Relaxed surfaces of TbPt4Ag (Cmmm)

Miller indices refer to the conventional cell with roughly a = 5.3 Å, b = 9.2 Å, c = 4.5 Å. A slab's termination, or an adsorbate's site, needn't be the most stable one. Unless it was free, the lattice is the bulk crystal's, which may come from another functional.

A (010) slab (2 Ag, 8 Pt and 2 Tb atoms), relaxed in RPBE with the first 6 atoms held:
12
Lattice="4.5872 0 0 0 5.3864 0 0 0 23.0658" pbc="T T F"
Tb 0 0 10.654
Ag 2.294 2.693 10.654
Pt 0 2.693 12.412
Pt 2.294 1.347 13.015
Pt 2.294 4.04 13.015
Pt 0 0 13.618
Pt 0 0 7.966
Pt 2.294 1.32 8.324
Pt 2.294 4.067 8.324
Pt 0 2.693 8.412
Tb 0 2.693 14.982
Ag 2.294 0 15.516

A (010) slab (2 Ag, 8 Pt and 2 Tb atoms), relaxed in RPBE with the first 6 atoms held:
12
Lattice="4.5872 0 0 0 5.3864 0 0 0 23.0658" pbc="T T F"
Pt 0 0 6.716
Pt 2.294 1.32 7.074
Pt 2.294 4.067 7.074
Pt 0 2.693 7.162
Tb 0 0 9.404
Ag 2.294 2.693 9.404
Pt 0 2.693 10.901
Pt 2.294 1.352 11.887
Pt 2.294 4.034 11.887
Pt 0 0 12.547
Tb 0 2.693 13.573
Ag 2.294 0 14.369

A (010) slab (2 Ag, 8 Pt and 2 Tb atoms), relaxed in RPBE with the first 6 atoms held:
12
Lattice="4.5872 0 0 0 5.3864 0 0 0 23.0658" pbc="T T F"
Ag 2.294 0 6.3
Tb 0 2.693 6.834
Pt 0 0 8.198
Pt 2.294 1.347 8.801
Pt 2.294 4.04 8.801
Pt 0 2.693 9.404
Tb 0 0 11.169
Ag 2.294 2.693 11.212
Pt 0 2.693 13.426
Pt 2.294 1.319 13.532
Pt 2.294 4.067 13.532
Pt 0 0 13.862

A (010) slab with H added as an adsorbate (4 Ag, 1 H, 16 Pt and 4 Tb atoms), relaxed in RPBE with the first 12 atoms held:
25
Lattice="4.5872 5.3864 0 -4.5872 5.3864 0 0 0 23.0658" pbc="T T F"
Pt 0 0 6.716
Pt 0 5.386 6.716
Pt -2.294 4.067 7.074
Pt 2.294 4.067 7.074
Pt -2.294 6.706 7.074
Pt 2.294 6.706 7.074
Pt 0 2.693 7.162
Pt 0 8.08 7.162
Tb 0 0 9.404
Ag -2.294 2.693 9.404
Ag 2.294 2.693 9.404
Tb 0 5.386 9.404
Pt -0.014 2.57 10.946
Pt 0.014 7.956 10.946
Pt -2.294 6.447 11.664
Pt 2.294 6.473 11.696
Pt 2.294 3.787 11.962
Pt -2.294 3.74 12.125
Pt 0.004 5.166 12.528
Pt -0.004 10.553 12.528
Tb 0.218 2.453 13.642
Tb -0.218 7.839 13.642
Ag 2.294 5.367 14.311
Ag -2.294 5.462 14.341
H -2.294 7.174 15.038

A (010) slab with H added as an adsorbate (4 Ag, 1 H, 16 Pt and 4 Tb atoms), relaxed in RPBE with the first 12 atoms held:
25
Lattice="4.5872 5.3864 0 -4.5872 5.3864 0 0 0 23.0658" pbc="T T F"
Pt 0 0 6.716
Pt 0 5.386 6.716
Pt -2.294 4.067 7.074
Pt 2.294 4.067 7.074
Pt -2.294 6.706 7.074
Pt 2.294 6.706 7.074
Pt 0 2.693 7.162
Pt 0 8.08 7.162
Tb 0 0 9.404
Ag -2.294 2.693 9.404
Ag 2.294 2.693 9.404
Tb 0 5.386 9.404
Pt 0 2.693 10.907
Pt 0 8.08 10.907
Pt -2.293 4.028 11.923
Pt 2.293 4.026 11.895
Pt -2.293 6.745 11.923
Pt 2.293 6.747 11.895
Pt 0.001 0 12.49
Pt -0.002 5.386 12.493
Tb 0.001 2.692 13.591
Tb 0.001 8.081 13.591
Ag 2.293 5.386 14.348
Ag -2.297 5.386 14.417
H -2.308 5.386 16.08

A (010) slab with S added as an adsorbate (4 Ag, 16 Pt, 1 S and 4 Tb atoms), relaxed in RPBE with the first 12 atoms held:
25
Lattice="4.5872 5.3864 0 -4.5872 5.3864 0 0 0 23.0658" pbc="T T F"
Pt 0 0 6.716
Pt 0 5.386 6.716
Pt -2.294 4.067 7.074
Pt 2.294 4.067 7.074
Pt -2.294 6.706 7.074
Pt 2.294 6.706 7.074
Pt 0 2.693 7.162
Pt 0 8.08 7.162
Tb 0 0 9.404
Ag -2.294 2.693 9.404
Ag 2.294 2.693 9.404
Tb 0 5.386 9.404
Pt 0.015 2.693 10.958
Pt -0.015 8.08 10.957
Pt -2.294 4.069 11.759
Pt 2.294 6.704 11.759
Pt 2.294 4.01 12.015
Pt -2.294 6.763 12.015
Pt 0 0 12.495
Pt 0 5.386 12.495
Tb -0.179 2.693 13.688
Tb 0.178 8.08 13.688
Ag -2.294 5.15 14.36
Ag 2.293 5.623 14.36
S -2.294 2.693 15.46

A (010) slab (4 Ag, 16 Pt and 4 Tb atoms), relaxed in RPBE with the first 12 atoms held:
24
Lattice="4.5872 5.3864 0 -4.5872 5.3864 0 0 0 23.0658" pbc="T T F"
Pt 0 0 6.716
Pt 0 5.386 6.716
Pt -2.294 4.067 7.074
Pt 2.294 4.067 7.074
Pt -2.294 6.706 7.074
Pt 2.294 6.706 7.074
Pt 0 2.693 7.162
Pt 0 8.08 7.162
Tb 0 0 9.404
Ag -2.294 2.693 9.404
Ag 2.294 2.693 9.404
Tb 0 5.386 9.404
Pt 0 2.693 10.896
Pt 0 8.08 10.896
Pt -2.294 4.032 11.89
Pt 2.294 4.032 11.892
Pt -2.294 6.741 11.892
Pt 2.294 6.741 11.89
Pt 0 0 12.542
Pt 0 5.386 12.542
Tb 0.003 2.693 13.57
Tb -0.003 8.08 13.57
Ag -2.294 5.383 14.37
Ag 2.294 5.39 14.37
